Relaxed surfaces of Ba3PHN2O2 (P21/c)

Miller indices refer to the conventional cell with roughly a = 8.1 Å, b = 7.2 Å, c = 10.7 Å, beta = 90.4°. A slab's termination, or an adsorbate's site, needn't be the most stable one. Unless it was free, the lattice is the bulk crystal's, which may come from another functional.

A (100) slab (24 Ba, 8 H, 16 N, 16 O and 8 P atoms), relaxed in r2SCAN:
72
Lattice="7.2519 0 0 0 10.4517 0 0 0 31.7617" pbc="T T F"
Ba 2.777 3.488 8.032
Ba 0.849 8.714 8.032
O 2.274 0.677 8.441
O 1.352 5.902 8.441
N 7.238 0.081 9.596
O 1.022 2.558 9.624
N 3.64 5.307 9.596
O 2.604 7.784 9.624
P 1.333 0.96 9.72
H 4.715 2.482 9.692
P 2.293 6.186 9.72
H 6.162 7.708 9.692
Ba 6.452 4.873 9.869
Ba 4.426 10.099 9.869
N 2.134 0.722 11.112
N 1.492 5.948 11.112
Ba 2.938 3.466 11.578
Ba 0.688 8.692 11.578
Ba 6.595 1.712 11.998
Ba 4.283 6.938 11.998
N 5.814 4.464 12.45
N 5.064 9.69 12.45
Ba 2.849 0.359 13.725
Ba 0.777 5.585 13.725
P 4.974 4.222 13.801
P 5.903 9.448 13.801
O 4.622 2.63 13.921
H 1.233 2.792 13.9
N 3.593 5.043 13.912
O 6.255 7.856 13.921
H 2.393 8.018 13.9
N 0.033 10.269 13.912
O 5.84 4.479 15.141
O 5.038 9.705 15.141
Ba 6.572 1.743 15.654
Ba 4.306 6.969 15.654
Ba 2.946 3.437 16.108
Ba 0.68 8.663 16.108
O 2.214 0.7 16.621
O 1.412 5.926 16.621
N 7.219 0.136 17.85
O 0.996 2.549 17.84
N 3.659 5.362 17.85
O 2.629 7.775 17.84
H 4.859 2.387 17.862
H 6.019 7.613 17.862
P 1.349 0.957 17.961
Ba 6.475 4.82 18.036
P 2.277 6.183 17.961
Ba 4.403 10.046 18.036
N 2.188 0.716 19.311
N 1.438 5.942 19.311
Ba 2.969 3.467 19.763
Ba 0.657 8.693 19.763
Ba 6.564 1.713 20.184
Ba 4.314 6.939 20.184
N 5.76 4.457 20.649
N 5.118 9.683 20.649
Ba 2.826 0.306 21.893
Ba 0.8 5.532 21.893
P 4.959 4.219 22.042
P 5.919 9.445 22.042
O 4.648 2.621 22.138
H 1.089 2.698 22.069
O 6.23 7.847 22.138
H 2.536 7.923 22.069
N 3.612 5.098 22.166
N 0.014 10.324 22.166
O 5.9 4.503 23.321
O 4.978 9.729 23.321
Ba 6.403 1.691 23.73
Ba 4.475 6.917 23.73

A (100) slab (24 Ba, 8 H, 16 N, 16 O and 8 P atoms), relaxed in r2SCAN:
72
Lattice="7.2519 0 0 0 10.4517 0 0 0 31.7091" pbc="T T F"
Ba 6.301 1.798 7.978
Ba 4.577 7.024 7.978
N 5.954 4.616 8.39
N 4.924 9.842 8.39
P 4.962 4.335 9.618
P 5.916 9.561 9.618
N 3.607 5.21 9.705
N 0.019 10.436 9.705
Ba 2.823 0.346 9.751
O 4.631 2.735 9.759
Ba 0.803 5.572 9.751
O 6.247 7.961 9.759
H 1.164 2.821 9.902
H 2.462 8.047 9.902
O 5.755 4.57 11.049
O 5.122 9.796 11.049
Ba 6.555 1.822 11.564
Ba 4.323 7.048 11.564
Ba 3.002 3.507 11.945
Ba 0.624 8.733 11.945
O 2.224 0.73 12.485
O 1.402 5.956 12.485
N 7.222 0.197 13.724
O 1.024 2.601 13.69
N 3.656 5.422 13.724
O 2.602 7.827 13.69
P 1.357 1.009 13.831
H 4.859 2.435 13.77
P 2.269 6.234 13.831
H 6.019 7.661 13.77
Ba 6.477 4.864 13.905
Ba 4.401 10.09 13.905
N 2.196 0.767 15.179
N 1.43 5.992 15.179
Ba 2.956 3.501 15.599
Ba 0.67 8.727 15.599
Ba 6.582 1.725 16.111
Ba 4.296 6.951 16.111
N 5.822 4.459 16.53
N 5.056 9.685 16.53
Ba 2.851 0.362 17.804
Ba 0.775 5.588 17.804
H 1.233 2.791 17.939
P 4.982 4.217 17.878
H 2.393 8.017 17.939
P 5.895 9.443 17.878
O 4.65 2.625 18.019
N 3.596 5.029 17.985
O 6.228 7.851 18.019
N 0.03 10.255 17.985
O 5.85 4.496 19.224
O 5.028 9.722 19.224
Ba 6.628 1.719 19.764
Ba 4.25 6.945 19.764
Ba 2.929 3.403 20.145
Ba 0.697 8.629 20.145
O 2.13 0.656 20.66
O 1.496 5.882 20.66
H 4.79 2.405 21.807
H 6.087 7.631 21.807
N 7.233 0.016 22.004
O 1.005 2.491 21.951
Ba 6.449 4.88 21.958
N 3.645 5.241 22.004
O 2.621 7.716 21.951
Ba 4.429 10.106 21.958
P 1.336 0.891 22.092
P 2.29 6.116 22.092
N 2.328 0.61 23.319
N 1.298 5.836 23.319
Ba 2.675 3.428 23.731
Ba 0.951 8.654 23.731

A (110) slab (24 Ba, 8 H, 16 N, 16 O and 8 P atoms), relaxed in r2SCAN:
72
Lattice="10.4517 0 0 -0.0464 10.9502 0 0 0 25.887" pbc="T T F"
H 3.217 0.517 7.768
H 1.992 5.74 7.932
Ba 1.894 3.044 8.046
Ba 3.413 8.707 8.215
Ba 5.72 0.958 8.633
Ba 10.007 6.514 8.576
N 10.397 1.668 8.822
N 5.251 6.976 8.964
N 0.747 8.733 9.018
O 4.493 3.305 9.054
O 7.887 2.227 9.542
O 7.775 7.531 9.626
N 6.01 9.539 9.567
O 9.643 4.066 9.671
Ba 6.801 4.815 9.685
Ba 8.892 10.3 9.654
P 6.199 7.95 9.805
P 9.468 2.46 9.857
Ba 3.38 5.986 10.508
Ba 1.733 0.593 10.575
P 4.212 2.958 10.598
P 0.99 8.474 10.578
O 2.611 3.249 10.703
N 4.484 1.403 10.91
O 0.696 6.911 10.934
O 2.584 8.612 10.889
N 9.708 1.992 11.401
O 5.99 7.569 11.388
N 5.009 4.005 11.521
N 0.172 9.393 11.606
Ba 4.87 9.94 12.158
Ba 7.004 2.165 12.268
Ba 0.346 4.344 12.258
Ba 8.623 7.642 12.279
H 7.985 4.838 12.437
H 7.621 10.224 12.599
H 2.784 5.529 13.288
H 2.42 10.915 13.45
Ba 10.106 0.458 13.629
Ba 3.448 2.638 13.619
Ba 1.783 8.111 13.608
Ba 5.536 5.812 13.729
N 10.233 6.36 14.281
N 5.442 0.798 14.366
N 0.744 2.811 14.486
O 4.415 8.184 14.499
N 5.968 3.4 14.977
O 7.821 7.14 14.998
O 9.71 8.842 14.952
O 7.84 1.553 15.184
P 6.24 1.845 15.289
Ba 8.719 4.21 15.312
P 9.415 7.279 15.309
Ba 7.026 9.767 15.379
P 0.983 2.343 16.03
P 4.206 7.802 16.082
O 0.809 0.737 16.216
Ba 1.513 5.453 16.233
Ba 3.605 10.938 16.202
O 2.565 2.576 16.345
N 4.395 6.214 16.32
O 2.63 8.222 16.261
O 5.959 1.498 16.833
N 9.658 7.02 16.869
N 5.155 8.777 16.923
N 0.055 3.134 17.065
Ba 4.732 3.845 17.254
Ba 0.398 9.238 17.311
Ba 6.992 7.046 17.672
Ba 8.558 1.758 17.841
H 8.413 10.013 17.955
H 7.234 4.285 18.119

A (10-2) slab (36 Ba, 12 H, 24 N, 24 O and 12 P atoms), relaxed in r2SCAN:
108
Lattice="7.2519 0 0 0 19.5054 0 0 0 27.7673" pbc="T T F"
Ba 3.177 2.058 8.07
Ba 0.448 11.811 8.07
Ba 6.56 4.207 8.34
Ba 4.317 13.96 8.34
N 3.829 4.728 8.44
O 1.458 5.98 8.355
N 7.048 14.481 8.44
O 2.168 15.733 8.355
O 6.066 9.348 8.547
O 4.812 19.101 8.547
Ba 4.123 7.579 8.588
H 2.28 9.498 8.635
Ba 6.755 17.332 8.588
H 1.346 19.251 8.635
P 2.421 5.029 9.18
P 1.205 14.782 9.18
N 5.847 1.919 9.328
N 5.031 11.671 9.328
N 1.642 3.705 9.712
N 1.984 13.458 9.712
P 5.101 0.566 9.787
P 5.776 10.319 9.787
Ba 0.632 7.949 10.171
Ba 2.994 17.701 10.171
H 6.017 5.907 10.335
H 4.861 15.659 10.335
N 3.68 0.885 10.508
O 2.754 5.989 10.488
N 7.198 10.638 10.508
O 0.872 15.741 10.488
O 4.881 9.361 10.741
O 5.997 19.114 10.741
Ba 0.859 1.342 10.881
Ba 2.767 11.095 10.881
Ba 4.328 3.56 11.177
Ba 6.549 13.313 11.177
Ba 0.71 4.935 12.3
Ba 2.916 14.688 12.3
Ba 4.37 7.104 12.496
Ba 6.508 16.857 12.496
O 2.164 8.885 12.669
O 1.462 18.638 12.669
N 7.173 7.521 12.837
N 3.705 17.274 12.837
O 6.317 2.467 12.895
O 4.561 12.22 12.895
H 2.435 2.563 12.993
H 1.191 12.316 12.993
Ba 4.362 0.475 13.054
Ba 6.515 10.228 13.054
P 1.298 7.883 13.59
P 2.328 17.636 13.59
N 5.102 4.681 13.654
N 5.776 14.434 13.654
N 2.15 6.619 14.113
N 1.476 16.372 14.113
P 5.954 3.417 14.178
P 4.924 13.17 14.178
Ba 0.737 1.072 14.713
Ba 2.889 10.825 14.713
H 4.817 8.737 14.774
H 6.061 18.49 14.774
N 0.079 3.779 14.931
O 0.935 8.834 14.873
N 3.547 13.532 14.931
O 2.691 18.586 14.873
O 5.088 2.415 15.098
O 5.79 12.168 15.098
Ba 2.882 4.196 15.271
Ba 0.744 13.949 15.271
Ba 6.541 6.365 15.467
Ba 4.336 16.118 15.467
Ba 2.924 7.74 16.591
Ba 0.702 17.493 16.591
Ba 4.485 0.206 16.886
Ba 6.393 9.958 16.886
O 2.371 1.939 17.026
O 1.255 11.692 17.026
N 0.054 0.663 17.259
O 4.498 5.312 17.28
N 3.572 10.415 17.259
O 6.38 15.065 17.28
H 1.235 5.394 17.432
H 2.391 15.146 17.432
Ba 6.62 3.352 17.596
Ba 4.258 13.104 17.596
P 1.476 0.981 17.98
P 2.15 10.734 17.98
N 5.61 7.595 18.055
N 5.268 17.348 18.055
N 1.405 9.382 18.439
N 2.221 19.134 18.439
P 4.831 6.271 18.587
P 6.047 16.024 18.587
H 4.972 1.802 19.132
H 5.906 11.555 19.132
O 1.186 1.952 19.22
Ba 3.129 3.721 19.18
O 2.44 11.705 19.22
Ba 0.497 13.474 19.18
N 3.423 6.572 19.327
N 0.203 16.325 19.327
O 5.794 5.32 19.412
Ba 0.692 7.093 19.427
O 5.084 15.073 19.412
Ba 2.934 16.846 19.427
Ba 4.074 9.242 19.697
Ba 6.803 18.995 19.697

A (102) slab (36 Ba, 12 H, 24 N, 24 O and 12 P atoms), relaxed in r2SCAN:
108
Lattice="7.2519 0 0 0 19.4056 0 0 0 27.8587" pbc="T T F"
Ba 4.116 0.131 8.021
Ba 6.762 9.834 8.021
O 2.292 2.119 8.302
O 1.334 11.822 8.302
N 5.025 5.828 8.437
Ba 2.971 7.494 8.383
N 5.853 15.531 8.437
Ba 0.655 17.197 8.383
Ba 0.401 4.116 8.506
Ba 3.225 13.819 8.506
H 5.849 2.212 8.582
N 0.239 7.188 8.562
H 5.029 11.915 8.582
N 3.387 16.891 8.562
P 6.064 6.754 9.206
P 4.813 16.457 9.206
O 1.235 0.167 9.532
O 2.391 9.87 9.532
O 5.327 8.136 9.728
O 5.551 17.839 9.728
P 2.063 1.536 9.771
P 1.563 11.239 9.771
Ba 4.19 3.914 10.248
Ba 6.688 13.617 10.248
N 3.502 1.081 10.379
N 0.124 10.784 10.379
H 2.48 6.161 10.537
H 1.146 15.864 10.537
N 1.262 2.632 10.647
O 6.402 6.014 10.647
N 2.364 12.335 10.647
O 4.476 15.717 10.647
Ba 6.331 0.913 11.029
Ba 4.546 10.616 11.029
Ba 0.739 8.256 11.214
Ba 2.887 17.959 11.214
Ba 4.389 6.97 12.341
Ba 6.489 16.673 12.341
Ba 0.7 4.614 12.411
Ba 2.926 14.317 12.411
N 5.706 2.917 12.696
N 5.172 12.62 12.696
O 2.734 9.262 12.835
O 0.892 18.965 12.835
Ba 2.842 1.673 13.028
N 3.505 4.499 12.963
H 6.106 9.239 13.002
Ba 0.784 11.376 13.028
N 0.121 14.202 12.963
H 4.772 18.942 13.002
P 4.878 3.95 13.602
P 6 13.653 13.602
O 1.479 7.277 13.775
O 2.147 16.98 13.775
O 5.773 5.215 14.084
O 5.105 14.918 14.084
P 2.374 8.542 14.257
P 1.252 18.245 14.257
Ba 6.467 1.117 14.831
Ba 4.41 10.82 14.831
H 1.146 3.253 14.856
N 3.747 7.993 14.895
H 2.48 12.956 14.856
N 7.131 17.696 14.895
O 4.518 3.23 15.023
O 6.36 12.933 15.023
N 1.546 9.575 15.163
N 2.08 19.278 15.163
Ba 6.552 7.879 15.447
Ba 4.326 17.581 15.447
Ba 2.863 5.522 15.518
Ba 0.763 15.225 15.518
Ba 6.513 4.236 16.644
Ba 4.365 13.939 16.644
Ba 2.706 1.877 16.829
Ba 0.92 11.58 16.829
N 4.888 0.157 17.211
O 0.85 6.478 17.212
N 5.99 9.86 17.211
O 2.776 16.181 17.212
H 4.772 6.332 17.322
H 6.106 16.034 17.322
N 7.128 1.709 17.48
N 3.75 11.411 17.48
Ba 3.062 8.579 17.61
Ba 0.564 18.282 17.61
P 5.689 1.254 18.088
O 1.925 4.356 18.131
P 5.189 10.956 18.088
O 1.701 14.059 18.131
O 4.861 2.622 18.327
O 6.017 12.325 18.327
P 1.187 5.738 18.652
P 2.438 15.441 18.652
H 2.223 0.578 19.276
N 7.013 5.304 19.297
H 1.403 10.28 19.276
N 3.865 15.007 19.297
N 2.227 6.664 19.422
Ba 6.851 8.376 19.352
N 1.399 16.367 19.422
Ba 4.027 18.079 19.352
Ba 4.281 4.998 19.476
Ba 6.597 14.701 19.476
O 5.918 0.67 19.556
O 4.96 10.373 19.556
Ba 0.49 2.658 19.838
Ba 3.136 12.361 19.838

A (001) slab (12 Ba, 4 H, 8 N, 8 O and 4 P atoms), relaxed in r2SCAN:
36
Lattice="7.2519 0 0 0 8.2049 0 0 0 26.6465" pbc="T T F"
H 2.484 2.066 7.965
O 2.606 6.002 8.382
Ba 4.065 3.933 8.885
Ba 3.963 0.134 8.966
P 2.282 6.125 9.922
Ba 0.852 1.923 10.277
O 1.437 4.818 10.315
N 1.532 7.502 10.277
N 3.755 5.999 10.653
N 3.555 2.139 10.772
Ba 6.522 6.245 11.168
N 5.767 0.642 11.254
O 5.842 3.327 11.255
P 4.97 2.004 11.542
Ba 2.997 4.298 12.55
Ba 3.04 7.922 12.539
H 1.304 2.063 13.057
O 4.674 2.117 13.145
O 1.048 6.059 13.501
H 4.93 6.113 13.59
Ba 6.666 0.253 14.108
Ba 6.623 3.877 14.097
P 1.344 6.172 15.105
O 2.216 4.849 15.392
N 2.141 7.534 15.393
Ba 2.896 1.93 15.478
N 7.181 6.036 15.874
N 0.129 2.177 15.993
O 5.063 3.358 16.332
N 5.158 0.674 16.369
Ba 4.478 6.252 16.37
P 5.908 2.05 16.724
Ba 0.337 8.041 17.681
Ba 0.439 4.243 17.761
O 6.232 2.173 18.265
H 6.11 6.109 18.682

A (110) slab (36 Ba, 12 H, 24 N, 24 O and 12 P atoms), relaxed in r2SCAN with the first 48 atoms held:
108
Lattice="10.4517 0 0 -0.0464 10.9502 0 0 0 31.3206" pbc="T T F"
Ba 4.816 9.994 12.095
Ba 0.363 4.373 12.223
Ba 6.952 2.142 12.272
Ba 8.666 7.593 12.285
H 8.024 4.804 12.47
H 7.607 10.185 12.553
H 2.798 5.568 13.334
H 2.381 10.948 13.417
Ba 3.5 2.661 13.615
Ba 1.74 8.16 13.602
Ba 10.088 0.43 13.664
Ba 5.589 5.759 13.792
N 10.264 6.367 14.215
N 5.413 0.774 14.319
N 0.766 2.854 14.474
O 4.477 8.269 14.501
N 5.992 3.34 15.023
O 7.852 7.061 14.975
O 7.826 1.444 15.101
O 9.703 8.78 15.08
P 6.233 1.772 15.282
Ba 8.726 4.168 15.321
P 9.445 7.201 15.323
Ba 6.966 9.659 15.298
P 1.007 2.404 15.997
Ba 1.726 5.437 16
P 4.219 7.833 16.038
Ba 3.44 10.897 16.022
O 0.749 0.825 16.241
O 2.626 8.161 16.22
O 2.6 2.544 16.345
N 4.459 6.265 16.298
O 5.975 1.337 16.82
N 9.685 6.751 16.847
N 5.038 8.831 17.002
N 0.187 3.238 17.106
Ba 4.863 3.846 17.528
Ba 8.712 1.445 17.718
Ba 6.952 6.945 17.706
Ba 0.363 9.175 17.657
H 8.024 9.607 17.903
H 7.653 4.037 17.987
H 2.798 10.37 18.767
H 2.427 4.801 18.851
Ba 1.786 2.012 19.036
Ba 3.5 7.463 19.048
Ba 10.088 5.233 19.097
Ba 5.589 10.562 19.226
H 3.211 0.549 7.736
H 1.99 5.781 7.928
Ba 1.883 3.079 8.04
Ba 3.409 8.727 8.199
Ba 5.708 0.99 8.613
Ba 10.001 6.55 8.569
N 10.381 1.71 8.822
N 5.249 7.002 8.951
N 0.729 8.772 9.022
O 4.493 3.346 9.051
O 7.868 2.244 9.548
O 7.772 7.56 9.619
N 5.998 9.565 9.552
O 9.612 4.093 9.692
Ba 6.803 4.836 9.701
Ba 8.856 10.317 9.696
P 6.194 7.975 9.799
P 9.448 2.481 9.869
Ba 3.408 6.035 10.533
Ba 1.693 0.63 10.566
P 4.195 2.994 10.586
P 0.988 8.503 10.575
O 2.599 3.297 10.685
N 4.451 1.434 10.889
O 0.711 6.934 10.925
O 2.581 8.652 10.879
N 9.692 1.998 11.408
O 5.98 7.588 11.376
N 4.996 4.021 11.531
N 0.17 9.403 11.623
N 10.282 0.202 19.697
N 5.456 5.585 19.79
O 4.472 2.017 19.944
N 0.759 7.608 19.913
O 7.871 0.954 20.441
O 9.741 2.672 20.396
N 6.001 8.171 20.431
O 7.853 6.308 20.636
P 9.464 1.102 20.746
P 6.257 6.612 20.734
Ba 7.044 3.57 20.788
Ba 8.759 8.975 20.755
P 4.258 1.63 21.521
P 1.004 7.124 21.452
Ba 3.649 4.769 21.619
O 0.84 5.512 21.629
Ba 1.549 10.239 21.625
O 2.679 2.045 21.701
N 4.453 0.04 21.768
O 2.584 7.362 21.773
N 9.722 0.834 22.298
O 5.958 6.259 22.27
N 5.202 2.603 22.37
N 0.07 7.895 22.498
Ba 4.743 8.615 22.708
Ba 0.45 3.055 22.752
Ba 7.043 0.878 23.122
Ba 8.568 6.527 23.281
H 8.462 3.824 23.393
H 7.241 9.056 23.585
